Relaxed structures from a DFT study of interstitial O in amorphous In-Ga-Zn oxide (In:Ga:Zn = 1:3:2)

They can include metastable forms and reference structures, such as a clean host or a free molecule. Learned potentials proposed many of the starting structures, and made any amorphous part.

A periodic cell (Ga36In12O97Zn24, charge -2), relaxed in r2SCAN:
169
Lattice="12.777 0 0 0 12.777 0 0 0 12.777" pbc="T T T"
O 10.19 9.103 0.025
O 7.388 0.834 0.064
Ga 6.809 2.576 0.342
O 0.497 9.458 0.271
O 10.299 1.179 0.388
O 8.824 11.33 0.354
O 0.445 12.613 0.496
O 2.583 7.282 0.581
Ga 2.386 5.384 0.783
O 3.557 0.885 0.909
O 1.479 3.081 0.96
O 5.178 8.528 1.061
O 3.024 10.158 1.2
Zn 1.201 10.962 1.246
Ga 7.425 12.227 1.25
Zn 8.261 5.07 1.34
In 11.707 5.722 1.349
O 9.747 6.344 1.285
O 5.826 11.37 1.297
Zn 1.638 1.084 1.425
Ga 6.818 7.865 1.626
Zn 4.141 2.743 1.709
O 6.64 6.022 1.655
Ga 3.447 8.473 1.713
Zn 11.5 0.505 1.846
O 3.749 4.695 1.776
In 9.76 9.949 1.942
O 6.113 2.544 2.05
O 0.933 5.554 1.995
O 11.362 11.347 2.224
In 3.991 11.835 2.217
Ga 0.51 3.445 2.546
O 11.49 3.996 2.627
O 8.084 8.889 2.618
O 8.597 3.752 2.714
O 0.264 1.573 2.789
O 8.088 11.86 2.928
O 1.912 12.079 2.897
In 4.985 5.872 3.022
O 3.313 7.427 3.22
O 10.253 1.178 3.26
Ga 10.123 2.952 3.326
O 11.183 8.942 3.29
Ga 7.027 3.167 3.501
O 3.368 2.332 3.585
O 6.056 7.704 3.643
O 5.256 12.71 3.686
O 3.84 10.29 3.765
Ga 11.844 10.607 3.835
In 1.535 6.318 3.977
O 12.168 6.44 4.136
Ga 6.662 11.668 4.089
O 1.087 4.054 4.205
O 5.992 4.492 4.219
Zn 1.025 0.746 4.321
Zn 9.314 12.736 4.321
Zn 4.564 8.693 4.411
Ga 7.556 8.562 4.459
Ga 2.37 11.036 4.534
Ga 2.849 3.664 4.694
Ga 10.863 7.833 4.75
O 0.654 10.306 4.671
Zn 4.184 1.049 4.814
O 7.764 2.234 4.897
O 3.444 5.393 4.885
O 10.629 11.422 5.011
O 10.351 3.493 5.131
Ga 11.493 5.003 5.14
O 6.581 10.102 5.102
O 9.237 8.851 5.174
O 2.526 0.009 5.414
O 10.11 6.252 5.438
O 7.656 12.419 5.534
O 1.574 7.297 5.839
O 12.644 1.264 5.852
Zn 6.316 5.109 5.928
O 5.28 1.915 6.132
Ga 8.818 3.166 6.132
O 7.272 7.268 6.05
Zn 0.785 9.023 6.179
O 4.5 8.136 6.255
Ga 10.121 10.185 6.282
O 2.469 3.131 6.442
O 11.475 8.786 6.37
O 2.722 10.417 6.351
Ga 6.897 1.121 6.468
Ga 0.641 2.792 6.61
O 12.474 4.403 6.608
O 8.057 4.725 6.707
Ga 8.817 6.419 6.694
In 3.224 6.44 6.803
Ga 7.001 10.962 6.832
Ga 2.46 12.124 7.248
Ga 6.029 7.761 7.32
Ga 12.038 0.359 7.4
O 8.27 1.949 7.409
O 5.244 5.786 7.378
O 8.677 10.479 7.42
Zn 4.055 2.54 7.475
Ga 3.886 9.553 7.507
O 6.335 12.48 7.739
O 5.848 9.727 7.783
O 11.133 11.379 7.79
O 0.748 12.105 7.9
O 3.285 0.827 8.092
O 0.834 9.182 8.132
Zn 0.228 5.186 8.243
O 9.497 7.086 8.203
O 0.438 2.114 8.33
Zn 11.162 8.024 8.259
O 10.787 1.281 8.403
O 2.05 5.835 8.529
O 3.3 8.082 8.509
O 3.485 11.049 8.679
Ga 12.647 10.623 8.759
O 5.019 3.418 8.914
Zn 4.788 12.544 8.867
Ga 1.446 7.648 9.036
Zn 8.917 1.451 9.149
Ga 5.758 5.175 9.103
O 6.391 7.485 9.112
O 12.437 6.861 9.171
In 9.567 10.865 9.297
Zn 2.015 1.637 9.355
Ga 11.659 2.489 9.494
O 11.233 9.518 9.637
Zn 8.289 7.138 9.734
Zn 6.406 9.593 9.739
O 12.358 4.197 9.797
O 7.468 5.103 9.763
Zn 4.454 7.504 10.147
O 8.373 9.308 10.078
Zn 2.825 4.929 10.217
O 7.182 2.158 10.317
O 9.842 2.974 10.322
O 4.544 5.698 10.378
O 8.842 12.606 10.356
Ga 5.306 2.565 10.501
O 2.546 3.081 10.498
In 2.64 10.249 10.459
O 0.635 10.998 10.473
O 4.887 0.733 10.599
Ga 8.171 3.727 10.685
O 1.746 8.313 10.744
O 4.596 9.237 10.708
In 11.546 5.799 10.866
Zn 6.889 0.138 11.025
O 1.905 0.57 10.974
O 12.293 1.725 11.093
O 9.619 6.524 11.073
O 6.588 10.995 11.227
O 11.212 11.802 11.39
Ga 0.182 12.726 11.441
In 0.818 3.347 11.729
In 11.805 9.794 11.669
O 1.694 5.309 11.849
Ga 3.491 0.44 11.861
Zn 8.146 9.874 11.927
O 3.573 11.417 11.855
Ga 9.724 12.64 12.071
Zn 10.421 2.837 12.292
O 5.244 2.997 12.259
O 12.227 7.04 12.428
Ga 1.125 7.813 12.416
O 11.65 4.3 12.479
In 5.097 10.164 12.521
O 8.227 3.711 12.579
Ga 9.386 7.438 12.633
O 7.67 8.137 12.718

A periodic cell (Ga36In12O97Zn24, charge -2), relaxed in HSE06:
169
Lattice="12.777 0 0 0 12.777 0 0 0 12.777" pbc="T T T"
O 10.226 9.097 0.024
O 7.375 0.829 0.076
Ga 6.79 2.57 0.344
O 0.491 9.453 0.258
O 10.296 1.16 0.384
O 8.821 11.318 0.358
O 0.442 12.595 0.507
O 2.585 7.295 0.572
Ga 2.387 5.407 0.8
O 3.557 0.868 0.918
O 1.46 3.058 0.973
O 5.198 8.535 1.046
O 3.046 10.146 1.189
Zn 1.228 10.948 1.227
Ga 7.417 12.214 1.245
Zn 8.271 5.074 1.326
In 11.727 5.686 1.311
O 9.78 6.328 1.259
O 5.811 11.376 1.279
Zn 1.637 1.059 1.442
Ga 6.837 7.88 1.617
Zn 4.131 2.74 1.732
O 6.656 6.044 1.65
Ga 3.471 8.464 1.703
O 3.754 4.703 1.766
Zn 11.48 0.498 1.864
In 9.784 9.917 1.926
O 0.933 5.581 2
O 6.108 2.567 2.055
O 11.326 11.34 2.25
In 3.993 11.812 2.222
Ga 0.499 3.414 2.553
O 11.491 3.974 2.585
O 8.098 8.906 2.611
O 8.592 3.777 2.728
O 0.261 1.548 2.807
O 8.059 11.891 2.928
O 1.929 12.062 2.888
In 5.004 5.879 2.982
O 3.341 7.394 3.195
O 10.241 1.202 3.268
Ga 10.116 2.973 3.325
O 11.183 8.933 3.305
Ga 7.019 3.198 3.502
O 3.365 2.348 3.598
O 6.072 7.716 3.636
O 5.223 12.677 3.7
O 3.814 10.253 3.753
Ga 11.828 10.598 3.848
In 1.538 6.306 3.983
Ga 6.66 11.687 4.1
O 1.078 4.053 4.191
O 5.981 4.527 4.213
O 12.181 6.431 4.183
Zn 1.003 0.733 4.348
Zn 9.316 12.73 4.306
Ga 7.556 8.579 4.45
Zn 4.557 8.668 4.409
Ga 2.368 11.031 4.528
Ga 2.827 3.667 4.707
O 0.643 10.327 4.676
Zn 4.172 1.049 4.808
Ga 10.872 7.824 4.761
O 7.741 2.267 4.901
O 3.408 5.39 4.917
O 10.612 11.41 5.017
O 10.344 3.511 5.128
O 6.599 10.119 5.103
Ga 11.494 5.008 5.176
O 9.232 8.829 5.178
O 2.511 0 5.41
O 10.119 6.256 5.462
O 7.649 12.437 5.535
O 1.602 7.328 5.812
O 12.623 1.259 5.872
Zn 6.332 5.174 5.91
O 5.272 1.889 6.137
Ga 8.805 3.183 6.126
O 7.264 7.27 6.057
Zn 0.78 9.03 6.176
O 4.505 8.138 6.262
Ga 10.103 10.17 6.273
O 2.73 10.425 6.348
O 2.449 3.098 6.438
O 11.463 8.793 6.373
Ga 6.898 1.13 6.474
Ga 0.629 2.774 6.629
O 12.482 4.39 6.619
O 8.059 4.743 6.7
Ga 8.816 6.435 6.697
In 3.225 6.459 6.801
Ga 7.003 10.973 6.833
Ga 2.45 12.119 7.242
Ga 6.029 7.772 7.328
Ga 12.029 0.359 7.422
O 8.273 1.96 7.4
O 5.244 5.798 7.388
O 8.679 10.492 7.416
Zn 4.047 2.522 7.469
Ga 3.888 9.559 7.502
O 6.342 12.482 7.743
O 5.845 9.738 7.775
O 11.132 11.39 7.811
O 0.743 12.102 7.893
O 3.273 0.814 8.095
O 0.82 9.185 8.13
Zn 0.238 5.191 8.248
O 9.488 7.109 8.2
O 0.426 2.09 8.34
Zn 11.161 8.033 8.276
O 10.782 1.29 8.416
O 2.051 5.861 8.516
O 3.297 8.097 8.504
O 3.477 11.043 8.675
Ga 12.65 10.632 8.765
O 5.018 3.394 8.914
Zn 4.781 12.536 8.858
Ga 1.443 7.659 9.03
Ga 5.752 5.142 9.092
O 6.401 7.519 9.115
Zn 8.915 1.462 9.152
O 12.438 6.864 9.172
In 9.57 10.868 9.287
Zn 2.01 1.619 9.366
Ga 11.662 2.493 9.495
O 11.24 9.536 9.648
Zn 8.29 7.124 9.734
Zn 6.411 9.592 9.738
O 12.333 4.204 9.775
O 7.456 5.089 9.761
Zn 4.478 7.508 10.116
O 8.387 9.332 10.077
Zn 2.829 4.946 10.224
O 7.196 2.15 10.313
O 9.835 2.98 10.332
O 4.551 5.7 10.355
In 2.644 10.239 10.446
O 8.855 12.591 10.361
Ga 5.33 2.537 10.49
O 2.498 3.107 10.457
O 0.651 11.019 10.468
O 4.888 0.716 10.598
Ga 8.167 3.729 10.705
O 1.736 8.322 10.736
O 4.588 9.236 10.714
In 11.553 5.794 10.856
Zn 6.901 0.126 11.039
O 1.9 0.617 11.026
O 12.287 1.74 11.107
O 9.638 6.524 11.065
O 6.578 10.984 11.235
O 11.229 11.808 11.402
Ga 0.188 12.735 11.46
In 0.844 3.344 11.741
In 11.816 9.816 11.662
O 3.552 11.411 11.841
Ga 3.501 0.432 11.874
O 1.714 5.296 11.87
Zn 8.139 9.872 11.924
Ga 9.728 12.617 12.076
Zn 10.508 2.78 12.243
O 5.236 2.968 12.239
O 12.246 7.014 12.416
Ga 1.125 7.816 12.409
O 11.679 4.288 12.451
In 5.077 10.171 12.513
O 8.174 3.723 12.582
Ga 9.42 7.438 12.624
O 7.709 8.135 12.723

A periodic cell (Ga36In12O96Zn24), relaxed in r2SCAN:
168
Lattice="12.777 0 0 0 12.777 0 0 0 12.777" pbc="T T T"
O 10.199 9.028 0.12
O 0.54 9.55 0.165
O 10.377 1.184 0.322
Ga 6.786 2.495 0.303
O 2.708 7.212 0.414
O 8.79 11.281 0.376
O 0.511 12.654 0.437
Ga 2.447 5.295 0.797
O 5.232 8.604 0.996
O 3.595 0.954 1.148
O 1.486 3.114 1.126
O 3.091 10.141 1.111
Zn 1.3 11.01 1.192
O 9.793 6.26 1.295
O 5.77 11.542 1.304
Ga 7.433 12.232 1.262
Zn 8.234 5.071 1.358
In 11.774 5.721 1.386
Zn 1.657 1.077 1.491
Ga 6.802 7.855 1.619
Ga 3.518 8.425 1.626
O 6.626 6.013 1.711
Zn 11.457 0.532 1.885
Zn 4.173 2.745 1.942
O 3.809 4.684 1.853
O 6.165 2.486 2.03
O 1.005 5.692 1.97
In 9.774 9.947 1.994
O 11.342 11.389 2.253
In 4.009 11.928 2.343
O 8.075 8.901 2.586
Ga 0.486 3.394 2.664
O 8.609 3.753 2.704
O 11.517 4.011 2.651
O 0.25 1.525 2.851
O 8.085 11.903 2.944
O 1.901 12.046 2.877
In 5.025 5.874 3.149
O 3.308 7.474 3.177
O 10.22 1.226 3.254
Ga 10.136 3.001 3.35
O 11.253 8.968 3.285
Ga 7.053 3.165 3.49
O 6.045 7.758 3.633
O 3.373 2.346 3.735
O 3.849 10.321 3.761
O 5.261 0.004 3.868
Ga 11.868 10.645 3.853
In 1.554 6.396 3.994
Ga 6.693 11.733 4.141
O 1.084 4.134 4.236
O 12.192 6.479 4.192
O 5.975 4.404 4.276
Zn 9.36 12.756 4.343
Zn 1.047 0.762 4.387
Ga 7.576 8.62 4.428
Zn 4.535 8.704 4.408
Ga 2.369 11.027 4.542
Ga 2.836 3.751 4.726
O 0.662 10.318 4.706
Ga 10.867 7.876 4.754
O 7.774 2.261 4.926
O 3.483 5.456 4.896
Zn 4.231 1.153 5
O 10.38 3.54 5.143
O 9.289 9.006 5.054
O 6.598 10.151 5.128
O 10.727 11.516 5.095
Ga 11.503 5.067 5.212
O 2.546 0.015 5.416
O 10.081 6.295 5.428
O 7.738 12.463 5.557
O 12.646 1.314 5.904
O 1.634 7.306 5.908
O 7.369 7.447 6.024
Ga 8.867 3.208 6.141
Zn 6.08 4.435 6.165
Zn 0.8 9.024 6.21
O 5.383 2.225 6.294
O 4.541 8.145 6.282
Ga 10.115 10.216 6.285
O 2.451 3.197 6.448
O 11.475 8.816 6.39
O 2.717 10.405 6.357
Ga 6.967 1.192 6.477
Ga 0.649 2.815 6.684
O 12.441 4.407 6.687
O 7.982 4.708 6.699
Ga 8.749 6.387 6.669
Ga 7.025 11.043 6.831
In 3.304 6.421 6.877
Ga 6.163 8.074 7.192
Ga 2.409 12.111 7.233
Ga 11.925 0.272 7.284
O 8.383 1.954 7.404
O 8.655 10.451 7.443
Zn 3.96 2.624 7.528
O 5.119 5.401 7.529
Ga 3.835 9.543 7.554
O 6.299 12.568 7.644
O 5.816 9.865 7.82
O 11.062 11.393 7.836
O 0.679 12.115 7.824
O 3.265 0.803 8.049
O 9.525 7.064 8.151
Zn 11.186 8.002 8.231
O 0.835 9.239 8.181
Zn 0.287 5.171 8.298
O 10.902 1.349 8.386
O 0.676 2.291 8.458
O 3.289 8.051 8.519
O 2.091 5.802 8.61
O 3.42 11.06 8.69
Ga 12.621 10.671 8.771
Zn 4.771 12.51 8.79
O 6.431 7.576 8.94
Ga 1.444 7.672 9.021
Zn 9.01 1.541 9.162
Ga 5.855 5.804 9.205
O 12.469 6.873 9.184
In 9.52 10.851 9.333
Zn 2.217 1.701 9.417
O 3.963 3.224 9.381
Ga 11.811 2.503 9.468
Zn 8.447 7.257 9.735
O 11.251 9.533 9.658
O 7.508 5.361 9.846
Zn 6.302 9.527 9.816
O 12.474 4.183 9.904
O 7.121 2.479 10.069
Zn 3.006 4.823 10.128
O 8.348 9.288 10.119
O 9.834 3.043 10.335
O 8.777 12.662 10.321
Ga 5.33 2.529 10.383
O 0.636 11.256 10.448
O 5.075 0.653 10.474
O 4.577 5.879 10.498
In 2.603 10.46 10.537
Ga 8.18 3.895 10.636
Zn 3.891 7.597 10.56
O 1.864 8.338 10.749
O 4.471 9.349 10.772
In 11.614 5.771 10.898
Zn 6.864 0.003 10.966
O 12.353 1.64 11.035
O 9.729 6.543 11.088
O 2.307 1.707 11.296
O 6.563 10.898 11.3
O 11.044 11.721 11.433
Ga 12.679 12.673 11.507
In 11.703 9.722 11.7
O 1.996 4.88 11.798
In 0.773 3.184 11.924
O 3.463 11.793 11.87
Ga 3.777 0.846 12.04
Zn 8.079 9.785 12.004
Ga 9.572 12.673 12.106
O 5.116 2.56 12.227
Zn 10.295 2.906 12.319
O 12.376 6.995 12.424
Ga 1.189 7.893 12.446
O 8.129 3.712 12.543
O 11.676 4.254 12.53
In 4.942 10.349 12.57
O 7.514 0.795 12.744
Ga 9.4 7.369 12.68
O 7.684 8.02 12.71
